Relaxed surfaces of Sm3Au3Sb4 (I-43d)

Miller indices refer to the conventional cell with roughly a = 10.0 Å. A slab's termination, or an adsorbate's site, needn't be the most stable one. Unless it was free, the lattice is the bulk crystal's, which may come from another functional.

A (110) slab (12 Au, 16 Sb and 12 Sm atoms), relaxed in r2SCAN:
40
Lattice="8.6583 0 0 -2.8861 8.1631 0 0 0 29.599" pbc="T T F"
Sb 3.34 8.157 7.655
Au 4.748 2.159 8.298
Sb 2.338 3.363 8.852
Au 1.833 6.217 8.907
Sm 4.784 5.463 9.002
Sm 7.848 2.032 9.591
Sb -0.612 5.44 9.774
Sm 3.742 0.463 10.466
Au -2.07 7.626 10.496
Sb 5.36 3.376 11.258
Sb 3.83 7.486 11.266
Sm 2.262 4.663 11.958
Au -0.638 3.737 12.122
Sb 0.994 1.463 12.41
Au 3.627 2.108 13.079
Sm 6.472 6.13 13.091
Sb 0.995 7.508 13.556
Sm 6.566 1.586 13.866
Au 3.638 6.687 13.947
Sb 0.113 4.132 14.796
Sb 4.442 4.132 14.803
Sm 2.237 1.586 15.733
Au -0.692 6.687 15.652
Sb 5.324 7.508 16.043
Au -0.702 2.108 16.52
Sm 2.143 6.13 16.508
Sb 5.323 1.463 17.189
Au 3.691 3.737 17.477
Sm 6.591 4.663 17.641
Sb 1.031 3.376 18.341
Sb -0.499 7.486 18.332
Sm 8.071 0.463 19.133
Au 2.259 7.626 19.103
Sb 3.717 5.44 19.825
Sm 3.519 2.032 20.008
Sm 0.455 5.463 20.597
Sb 6.667 3.363 20.747
Au 6.163 6.217 20.692
Au 0.419 2.159 21.301
Sb -0.989 8.157 21.944

A (110) slab (12 Au, 16 Sb and 12 Sm atoms), relaxed in r2SCAN with the first 15 atoms held:
40
Lattice="8.6583 0 0 -2.8861 8.1631 0 0 0 28.7153" pbc="T T F"
Au -0.722 3.571 12.148
Sm 2.165 4.592 12.148
Sb 0.947 1.339 12.48
Au 3.608 2.041 13.032
Sm -2.165 6.122 13.032
Sb 0.947 7.461 13.584
Sm 6.494 1.531 13.916
Au 3.608 6.633 13.916
Sb 0.046 4.082 14.799
Sb 4.375 4.082 14.799
Sm 2.165 1.531 15.683
Au -0.722 6.633 15.683
Sb 5.276 7.461 16.015
Au -0.722 2.041 16.567
Sm 2.165 6.122 16.567
Sb -2.771 8.016 7.545
Sb 2.992 8.09 7.482
Au 5.022 2.201 8.66
Sb 2.416 3.353 8.924
Sm 4.909 5.414 8.979
Au 2.043 6.142 9.325
Sm -0.649 2.127 9.512
Sb -0.54 5.42 9.978
Au -2.161 7.685 10.322
Sm 3.586 0.432 10.469
Sb 5.297 3.384 11.305
Sb 3.789 7.492 11.283
Sb 5.302 1.351 17.237
Au 3.694 3.672 17.449
Sm 6.531 4.57 17.435
Sb 1.063 3.308 18.195
Sb -0.499 7.504 18.628
Sm 8.034 0.653 19.266
Au 2.195 7.6 19.297
Sb 3.764 5.463 19.79
Au 6.406 5.938 20.028
Sm 3.725 2.164 20.053
Sm 0.61 4.943 20.591
Sb 6.658 3.248 20.865
Au 1.115 2.102 21.429

A (211) slab (18 Au, 24 Sb and 18 Sm atoms), relaxed in r2SCAN with the first 20 atoms held:
60
Lattice="8.6583 0 0 0 14.139 0 0 0 26.8759" pbc="T T F"
Sb 8.162 1.216 11.812
Sb 3.833 5.854 11.812
Sm 5.051 2.651 12.003
Sm 0.722 4.418 12.003
Au 2.165 1.767 12.513
Au 6.494 5.302 12.513
Sm 2.165 8.837 12.513
Sm 6.494 12.372 12.513
Au 7.937 9.721 13.024
Au 3.608 11.488 13.024
Sb 3.833 0 13.917
Sb 8.162 7.069 13.917
Sb 5.276 9.389 13.852
Sb 0.947 11.82 13.852
Au 6.494 0.884 14.044
Au 2.165 6.186 14.044
Sb 2.932 3.535 14.554
Sb 7.261 3.535 14.554
Sm 0.722 0.884 15.064
Sm 5.051 6.186 15.064
Sb 4.852 8.3 7.411
Sb 0.523 12.908 7.411
Au 7.418 8.144 8.149
Au 3.088 13.064 8.149
Sm 2.117 10.077 8.308
Sm 6.446 11.132 8.308
Sm 8.13 1.696 8.702
Sm 3.801 5.373 8.702
Au 5.21 2.593 9.034
Au 0.881 4.476 9.034
Sb 2.496 2.327 9.494
Sb 6.825 4.743 9.494
Sb 0.961 7.186 9.464
Sb 5.29 14.022 9.464
Au 3.677 8.008 10.004
Au 8.006 13.2 10.004
Sb 8.588 10.55 10.488
Sb 4.259 10.659 10.488
Sm 6.498 7.951 11.026
Sm 2.169 13.258 11.026
Sb 2.435 8.292 15.848
Sb 6.765 12.916 15.848
Sm 8.056 9.793 16.1
Sm 3.727 11.416 16.1
Sm 4.957 1.79 16.543
Sm 0.628 5.279 16.543
Au 5.307 8.799 16.521
Au 0.978 12.409 16.521
Au 2.067 2.644 17.229
Au 6.396 4.426 17.229
Sb 8.001 2.229 17.884
Sb 3.672 4.84 17.884
Au 0.495 8.005 18.109
Au 4.825 13.203 18.109
Sb 2.317 0.114 18.208
Sb 6.646 6.956 18.208
Sb 1.473 10.627 18.741
Sb 5.802 10.581 18.741
Sm 3.585 8.184 18.776
Sm 7.914 13.024 18.776

A (100) slab (18 Au, 24 Sb and 18 Sm atoms), relaxed in r2SCAN:
60
Lattice="9.9978 0 0 0 9.9978 0 0 0 30.4566" pbc="T T F"
Sm 7.559 1.593 8.202
Sb 0.613 0.817 8.265
Au 2.221 8.708 8.354
Au 4.801 2.697 8.493
Sb 8.956 4.31 8.607
Sb 3.434 6.479 9.195
Sm 9.67 7.318 9.206
Sb 6.698 8.463 9.28
Sm 4.026 0.221 10.211
Sm 6.183 4.838 10.225
Au 1.292 4.999 10.156
Au 8.879 9.988 10.321
Sb 3.301 3.316 11.037
Sb 6.752 1.633 11.214
Au 4.983 7.511 11.32
Sm 0.034 2.536 11.469
Sb 9.167 5.796 11.905
Sb 0.947 9.095 11.88
Sm 2.544 6.222 12.631
Au 2.537 1.221 12.727
Sm 7.521 8.737 12.728
Au 7.498 3.778 12.813
Sb 5.848 5.889 13.521
Sb 4.212 9.134 13.525
Sm 5.026 2.488 14.002
Au 0.061 7.493 13.982
Sb 1.716 3.352 14.348
Sb 8.399 1.655 14.392
Sm 1.272 0 15.228
Au 6.286 0 15.228
Au 3.789 4.999 15.228
Sm 8.854 4.999 15.228
Sb 1.716 6.646 16.109
Sb 8.399 8.342 16.065
Au 0.061 2.505 16.475
Sm 5.026 7.51 16.454
Sb 4.212 0.864 16.932
Sb 5.848 4.109 16.935
Au 7.498 6.22 17.644
Sm 7.521 1.261 17.728
Au 2.537 8.777 17.729
Sm 2.544 3.775 17.826
Sb 0.947 0.902 18.577
Sb 9.167 4.202 18.552
Sm 0.034 7.462 18.987
Au 4.983 2.486 19.136
Sb 6.752 8.365 19.242
Sb 3.301 6.682 19.42
Au 8.879 0.01 20.135
Sm 6.183 5.16 20.231
Sm 4.026 9.777 20.246
Au 1.292 4.999 20.301
Sb 6.698 1.534 21.177
Sm 9.67 2.68 21.25
Sb 3.434 3.519 21.262
Sb 8.956 5.688 21.85
Au 4.801 7.3 21.964
Au 2.221 1.29 22.103
Sb 0.613 9.18 22.192
Sm 7.559 8.405 22.254

A (321) slab (24 Au, 32 Sb and 24 Sm atoms), relaxed in r2SCAN with the first 32 atoms held:
80
Lattice="8.6583 0 0 -2.8861 21.5976 0 0 0 26.1481" pbc="T T F"
Sm 5.051 0.386 11.404
Sm 6.494 5.785 11.404
Sb 0.046 8.485 11.404
Sb 4.375 8.485 11.404
Au -0.722 11.184 11.404
Sb 5.276 12.076 11.446
Au 0.722 16.584 11.404
Sm 0.722 2.121 11.738
Au -0.722 21.019 11.738
Sb 3.833 3.567 11.821
Sb 2.39 14.366 11.821
Sb -1.939 16.753 12.281
Au 6.494 2.893 12.406
Sm 2.165 10.992 12.406
Sb 0.947 19.018 12.782
Sm 2.165 6.364 13.074
Au 3.608 19.862 13.074
Sb -0.496 12.896 13.617
Au -0.722 7.135 13.742
Sm 6.494 9.835 13.742
Sb 2.932 0.771 14.076
Sb 7.261 0.771 14.076
Au 2.165 3.471 14.076
Sb -0.496 4.363 14.118
Au 3.608 8.87 14.076
Sm 5.051 14.27 14.076
Sm -2.165 19.669 14.076
Au 2.165 13.306 14.41
Sm 0.722 16.005 14.41
Sb 5.276 6.652 14.493
Sb 3.833 17.451 14.493
Sb 0.947 9.04 14.953
Sb 4.903 6.65 7.963
Sm 5.035 21.565 8.287
Sb 5.607 15.854 8.479
Sb 2.526 19.696 8.462
Au 5.052 0.854 8.552
Sm 3.77 3.662 8.662
Au 7.475 6.585 8.68
Sb 1.185 16.104 8.684
Sb 2.397 0.433 8.819
Au 0.873 2.684 8.837
Sm 3.218 13.646 8.936
Au 5.34 18.535 8.911
Sb 0.866 11.316 9.046
Sm 2.172 8.307 9.05
Sm 6.468 9.526 9.331
Sb 6.8 2.81 9.402
Au 3.724 10.741 9.494
Sm -0.348 18.712 9.595
Sb 0.957 5.267 9.758
Au 3.657 6.006 10.444
Sm -0.675 14.08 10.382
Au 5.089 14.859 11.034
Sm 3.563 17.517 11.014
Sb 5.351 20.478 11.036
Au -2.085 16.656 15.116
Sm 5.043 3.143 15.159
Sb 3.842 11.271 15.455
Sm 2.126 20.347 15.727
Au 6.49 12.142 15.82
Sm 0.616 1.977 16.294
Sb 2.577 5.241 16.345
Sm 0.732 11.54 16.616
Au -0.855 20.74 16.576
Sm -0.544 6.934 16.726
Au 2.083 17.231 16.693
Au 5.437 5.488 17.015
Sm 3.796 8.344 16.951
Sb 2.81 14.515 16.953
Sb -0.483 18.096 16.979
Sb 5.797 14.575 17.119
Au 6.377 1.352 17.293
Sb 6.724 9.743 17.289
Sb 5.062 20.687 17.305
Sb 3.607 1.242 17.405
Sm 5.053 17.635 17.458
Au 0.552 4.423 17.928
Au 1.219 8.981 18.231
Sb 6.725 3.74 18.595

A (310) slab (24 Au, 32 Sb and 24 Sm atoms), relaxed in r2SCAN with the first 30 atoms held:
80
Lattice="9.9978 0 0 -4.9989 15.8078 0 0 0 28.1063" pbc="T T F"
Sm 2.499 1.976 12.472
Sm 4.999 5.928 12.472
Sb 9.138 1.037 12.571
Sb 6.639 8.941 12.571
Sb 0.86 11.559 12.621
Au -3.749 15.017 12.868
Sm 1.25 15.017 12.868
Sb 5.858 2.668 13.114
Sb 1.64 5.286 13.164
Sb 4.139 13.19 13.164
Sm 0 8.299 13.263
Sm -2.499 12.251 13.263
Au 7.498 6.718 14.053
Au 4.999 10.67 14.053
Sb 3.359 8.397 14.202
Sm -1.25 3.952 14.448
Au 3.749 3.952 14.448
Sb -1.64 15.314 14.695
Au 7.498 1.186 14.844
Au 0 13.041 14.844
Sm 2.499 11.461 15.634
Sm 4.999 15.413 15.634
Sb 1.64 2.618 15.732
Sb -0.86 10.522 15.732
Sb 5.858 5.236 15.782
Au 1.25 8.694 16.029
Sm 6.249 8.694 16.029
Sb -0.86 6.867 16.326
Sb 5.858 12.153 16.276
Sb 1.64 14.771 16.326
Au -2.563 13.779 7.916
Sb 8.343 5.203 8.024
Au -0.281 7.41 8.333
Sb 3.249 12.316 8.291
Sm 3.473 0.628 8.522
Au 4.295 9.798 8.532
Au 8.694 0.679 8.668
Sb 4.036 7.201 9.238
Sb 0.869 2.11 9.257
Sb 1.432 15.258 9.284
Sm -0.085 12.398 9.43
Sm 7.149 8.363 9.537
Sm 1.402 5.31 9.744
Au 6.152 5.518 9.716
Sb 4.162 3.585 9.811
Sb -3.336 11.444 9.79
Sb 0.856 9.192 9.892
Sm 5.269 14.289 10.024
Sm 7.465 2.811 10.277
Au 2.521 13.103 10.859
Au 5.03 1.184 10.976
Sb -1.613 14.703 11.13
Au -1.259 10.279 11.336
Sm 3.739 10.346 11.262
Sb -1.592 5.807 11.421
Au 2.505 7.525 11.595
Au 0.05 3.487 11.708
Sm 4.943 1.916 16.36
Sm 2.585 5.908 16.617
Au 0.046 4.368 17.155
Au 2.433 0.348 17.28
Sb 8.393 2.148 17.448
Au 3.728 13.449 17.586
Sm -1.243 13.539 17.673
Sb 3.259 8.899 17.901
Au -2.429 10.555 17.96
Au 5.039 6.879 18.144
Sm 7.509 5.32 18.617
Sm -0.107 8.637 18.796
Au 6.109 2.614 18.901
Sm 1.756 2.692 19.098
Sb -4.264 14.732 19.11
Sm 4.91 11.278 19.221
Sb 1.47 12.579 19.215
Sm 2.327 15.555 19.247
Sb 4.275 4.518 19.358
Sb 4.212 0.597 19.502
Sb 0.608 5.641 19.578
Sb 6.75 8.62 19.684
Au 2.162 10.192 19.987

A (111) slab (24 Au, 32 Sb and 24 Sm atoms), relaxed in r2SCAN with the first 30 atoms held:
80
Lattice="14.139 0 0 7.0695 12.2447 0 0 0 26.3286" pbc="T T F"
Sb 7.069 4.082 11.383
Au 15.023 2.551 12.059
Sm 15.023 5.612 12.059
Sm 11.488 8.673 12.059
Au 8.837 10.204 12.059
Sm 15.906 10.204 12.059
Au 18.557 11.735 12.059
Sb 9.389 1.339 12.284
Sb 3.535 3.444 12.284
Sb 8.285 7.461 12.284
Sb 0 0 12.826
Sm 6.186 1.531 13.502
Sm 9.721 4.592 13.502
Sm 5.302 6.122 13.502
Au 12.372 6.122 13.502
Au 16.79 7.653 13.502
Au 13.255 10.714 13.502
Sb 12.923 3.38 13.727
Sb 18.889 9.502 13.727
Sb 10.604 11.608 13.727
Sb 14.139 8.163 14.269
Sm 11.488 0.51 14.945
Sm 1.767 2.041 14.945
Au 8.837 2.041 14.945
Au 4.418 3.571 14.945
Au 7.953 6.633 14.945
Sm 7.953 9.694 14.945
Sb 16.458 5.421 15.171
Sb 10.604 7.526 15.171
Sb 15.355 11.543 15.171
Sb 5.053 1.795 7.75
Sb 10.058 3.479 7.75
Sb 6.097 6.971 7.75
Au 2.568 0.747 7.755
Au 12.208 1.85 7.755
Au 6.433 9.647 7.755
Sb 14.139 8.163 7.864
Sm 12.909 5.016 8.092
Sm 17.479 8.672 8.092
Sm 12.028 10.802 8.092
Sb 0 0 8.261
Au 15.705 6.252 9.137
Au 11.701 7.763 9.137
Au 15.011 10.475 9.137
Sm 8.059 1.405 9.324
Sb 15.267 3.49 9.285
Sm 4.256 4.563 9.324
Sm 8.893 6.277 9.324
Sb 9.527 9.523 9.285
Sb 17.622 11.477 9.285
Au 5.3 2.003 10.568
Au 9.754 3.588 10.568
Au 6.154 6.653 10.568
Sm 2.626 0.504 10.664
Sm 12.389 2.022 10.664
Sm 6.193 9.718 10.664
Sb 11.8 5.495 10.866
Sb 17.619 7.471 10.866
Sb 12.998 11.523 10.866
Sb 7.069 4.082 15.835
Sm 13.269 5.521 16.309
Sm 16.862 8.731 16.309
Sm 12.286 10.237 16.309
Au 13.227 2.457 16.503
Au 19.537 10.226 16.503
Au 9.654 11.806 16.503
Sb 4.77 1.384 16.8
Sb 10.556 3.439 16.8
Sb 5.883 7.422 16.8
Sb 0 0 17.279
Sm 8.177 1.27 17.61
Sm 4.081 4.528 17.61
Sm 8.95 6.446 17.61
Au 15.655 6.354 17.863
Au 11.814 7.755 17.863
Au 14.948 10.381 17.863
Sb 15.326 3.525 18.036
Sb 9.528 9.454 18.036
Sb 17.562 11.51 18.036
Sb 14.139 8.163 19.099

A (411) slab (30 Au, 40 Sb and 30 Sm atoms), relaxed in r2SCAN with the first 35 atoms held:
100
Lattice="14.139 0 0 -7.0695 14.9966 0 0 0 27.2425" pbc="T T F"
Sm 1.767 7.915 11.486
Au 8.837 7.915 11.486
Sm 9.721 4.999 11.781
Au 7.953 12.497 11.781
Sb 0 10.857 12.112
Sb 8.285 1.953 12.443
Au 4.418 6.665 12.37
Sb 4.75 9.451 12.443
Sm -0.884 14.163 12.37
Sb -3.535 11.898 12.48
Au -1.767 3.749 12.664
Sm 5.302 3.749 12.664
Sm 11.488 0.833 12.959
Au -0.884 8.331 12.959
Sb 7.069 6.692 13.291
Au 2.651 2.499 13.548
Sm 7.953 9.998 13.548
Sb 2.319 5.285 13.621
Sb 5.854 12.784 13.621
Sb -3.535 7.732 13.659
Sm -5.302 14.58 13.842
Au 1.767 14.58 13.842
Au 7.953 4.166 14.137
Sm 2.651 11.664 14.137
Sb 0 2.526 14.469
Sm -0.884 5.832 14.726
Au -2.651 13.33 14.726
Sb 4.75 1.12 14.799
Sb 10.604 3.566 14.837
Sb 1.216 8.618 14.799
Sm -1.767 10.414 15.021
Au 5.302 10.414 15.021
Au 13.255 0 15.315
Sm 4.418 7.498 15.315
Sb 0 13.357 15.647
Sb 1.322 3.76 7.514
Sb 3.172 13.607 8.206
Sm -1.82 5.771 8.377
Sb 3.507 9.966 8.376
Sm 4.037 2.461 8.548
Sb -0.231 8.459 8.537
Sb -1.308 14.422 8.718
Au 3.503 7.419 8.842
Au 6.136 10.006 8.766
Au 1.012 1.477 8.859
Sb 9.405 6.98 8.852
Sm 0.814 11.574 8.901
Au 9.582 4.177 9.036
Sb 6.871 3.974 9.163
Au 0.964 5.93 9.323
Sm 8.742 1.205 9.355
Sm -4.352 13.634 9.694
Au 11.576 0.149 10.007
Sb 11.812 2.855 9.964
Sm 6.324 7.095 9.978
Sb 8.471 10.385 9.972
Sb 3.527 5.121 10.161
Au -1.787 12.198 10.324
Sm 5.225 12.161 10.491
Sm -2.635 9.071 10.572
Au 6.126 1.669 10.659
Sb 0.008 0.01 10.909
Au 2.644 10.701 11.097
Sb 2.329 13.552 11.13
Sm 0.897 3.416 11.165
Sb 3.506 1.132 11.332
Sb -1.133 6.11 11.34
Au 9.728 9.112 15.829
Sm 8.044 1.697 15.895
Sb 5.86 4.446 15.924
Sb -4.69 11.912 15.916
Sb 3.497 14.382 16.019
Au 1.765 6.186 16.237
Sm 8.739 6.24 16.186
Sm 2.718 3.388 16.437
Au 0.936 10.912 16.529
Au 11.485 5.059 17.037
Sb 7.214 9.286 16.987
Sm 6.465 12.508 17.035
Au 5.276 1.883 17.29
Sb -2.388 7.811 17.288
Sb 3.548 10.266 17.333
Sb 1.141 0.219 17.357
Sm 11.889 2.029 17.385
Sm -2.803 13.979 17.709
Au 5.834 7.151 17.896
Sm 0.731 8.301 18.044
Sb -0.144 5.191 18.163
Au 0.557 2.636 18.31
Sm 1.3 13.501 18.404
Sb 3.46 5.965 18.547
Sm -3.949 10.273 18.533
Sb 9.38 4.213 18.629
Sb -1.029 11.277 18.561
Au 8.973 1.531 18.805
Au 4.07 12.507 18.781
Sm 6.369 4.137 18.942
Au -5.152 12.835 19.205
Sb 6.35 0.95 19.527
Sb 4.012 14.99 19.777
